Relaxed surfaces of TaRe5Te8 (P1)

Miller indices refer to the conventional cell with roughly a = 7.0 Å, b = 7.0 Å, c = 7.0 Å, alpha = 93.0°, beta = 93.0°, gamma = 93.0°. A slab's termination, or an adsorbate's site, needn't be the most stable one. Unless it was free, the lattice is the bulk crystal's, which may come from another functional.

A (100) slab (10 Re, 2 Ta and 16 Te atoms), relaxed in r2SCAN+rVV10 with the first 10 atoms held:
28
Lattice="7.0998 0 0 -0.4938 7.0853 0 0 0 27.2134" pbc="T T F"
Te 5.78 1.603 11.017
Te 2.209 0.447 11.735
Re 3.501 2.837 11.887
Te 4.759 5.2 12.209
Te 1.093 3.944 12.737
Te 4.455 2.047 14.477
Te 0.678 0.713 15.101
Ta 1.938 3.17 15.363
Te 3.247 5.609 15.568
Te 6.739 4.404 16.297
Te 4.872 2.666 7.402
Te 1.258 1.292 8.041
Ta 2.52 3.711 8.374
Te 3.815 6.151 8.502
Te 0.211 4.931 9.232
Re 3.539 1.567 9.522
Re 4.771 3.925 9.829
Re 1.253 2.619 10.412
Re 2.506 5.021 10.721
Re 2.974 1.008 16.532
Re 4.216 3.4 16.843
Re 0.688 2.084 17.455
Re 1.928 4.466 17.765
Te 5.217 1.066 18.072
Re 2.935 2.293 18.803
Te 1.163 6.992 18.818
Te 4.19 4.609 19.267
Te 0.704 3.311 19.891

A (010) slab (10 Re, 2 Ta and 16 Te atoms), relaxed in r2SCAN+rVV10 with the first 10 atoms held:
28
Lattice="7.0708 0 0 0.5045 7.0845 0 0 0 27.4117" pbc="T T F"
Te 1.634 1.118 11.056
Te 0.725 4.829 11.916
Re 3.004 3.301 11.962
Te 5.275 1.876 12.242
Te 4.285 5.615 12.905
Te 2.168 2.528 14.506
Te 1.179 6.362 15.18
Re 3.396 4.842 15.482
Te 5.619 3.347 15.613
Te 4.803 6.981 16.394
Te 2.858 2.133 7.366
Te 1.788 5.815 8.091
Te 6.186 2.839 8.498
Re 3.953 4.303 8.513
Te 5.363 6.45 9.305
Ta 1.724 3.443 9.558
Re 3.989 2.002 9.853
Re 2.975 5.598 10.552
Re 5.247 4.157 10.805
Ta 1.134 3.998 16.62
Re 3.428 2.524 16.909
Re 2.428 6.133 17.597
Re 4.669 4.691 17.858
Te 1.057 1.662 18.159
Re 2.423 3.846 18.93
Te 7.238 5.349 19.023
Te 4.651 2.414 19.332
Te 3.651 5.973 20.018

A (001) slab (10 Re, 2 Ta and 16 Te atoms), relaxed in r2SCAN+rVV10 with the first 10 atoms held:
28
Lattice="7.0708 0 0 -0.5734 7.0766 0 0 0 27.4063" pbc="T T F"
Te 5.688 1.557 11.014
Te 2.237 0.392 11.747
Re 3.495 2.794 11.927
Te 4.771 5.161 12.225
Te 1.129 3.922 12.892
Te 4.367 2.075 14.514
Te 0.744 0.818 15.039
Re 1.97 3.211 15.458
Te 3.276 5.569 15.612
Te -0.284 4.524 16.321
Te 4.712 2.727 7.398
Te 1.27 1.415 7.919
Re 2.468 3.75 8.471
Te 3.76 6.109 8.496
Te 0.219 5.035 9.223
Re 3.472 1.545 9.513
Re 4.732 3.89 9.844
Ta 1.209 2.611 10.45
Re 2.498 4.999 10.792
Re 2.967 0.996 16.572
Re 4.24 3.36 16.9
Ta 0.708 2.096 17.525
Re 1.993 4.454 17.843
Te 5.184 1.021 18.119
Re 2.969 2.265 18.894
Te 1.156 6.941 18.888
Te 4.272 4.577 19.312
Te 0.806 3.346 20.041

A (110) slab (15 Re, 3 Ta and 24 Te atoms), relaxed in r2SCAN+rVV10 with the first 20 atoms held:
42
Lattice="7.1025 0 0 -0.0086 10.4169 0 0 0 30.0547" pbc="T T F"
Re 2.586 0.829 11.855
Te 0.664 5.185 12.228
Te 4.418 6.568 12.584
Te 1.189 9.044 12.689
Te 4.856 -0.001 13.049
Ta 3.028 4.308 13.385
Re 2.023 6.687 14.021
Te 1.732 1.915 14.371
Te 5.369 3.358 14.531
Re 0.813 4.459 14.846
Re 4.327 5.859 15.207
Te 6.892 6.99 15.539
Te 3.356 8.308 15.691
Re 3.094 3.635 16.018
Re 2.084 6.018 16.633
Te 0.162 10.374 17.005
Te 3.925 1.339 17.362
Te 0.695 3.816 17.466
Te 4.354 5.188 17.827
Ta 2.525 9.497 18.162
Te 1.225 10.362 7.426
Te 4.798 1.446 7.789
Ta 3.562 9.529 8.639
Re 2.544 1.397 9.273
Te 2.342 7.187 9.47
Te 5.883 8.531 9.744
Re 1.319 9.651 10.079
Re 4.837 0.644 10.414
Te 0.299 1.802 10.696
Te 3.831 3.138 10.847
Re 3.585 8.856 11.255
Re 1.535 1.476 18.808
Te 1.242 7.085 19.194
Te 4.856 8.523 19.343
Re 0.283 9.66 19.633
Re 3.831 0.658 19.99
Te 6.395 1.796 20.361
Te 2.76 3.052 20.667
Re 2.582 8.869 20.733
Re 1.582 0.732 21.328
Te 0.356 8.95 22.262
Te 3.803 10.365 22.617
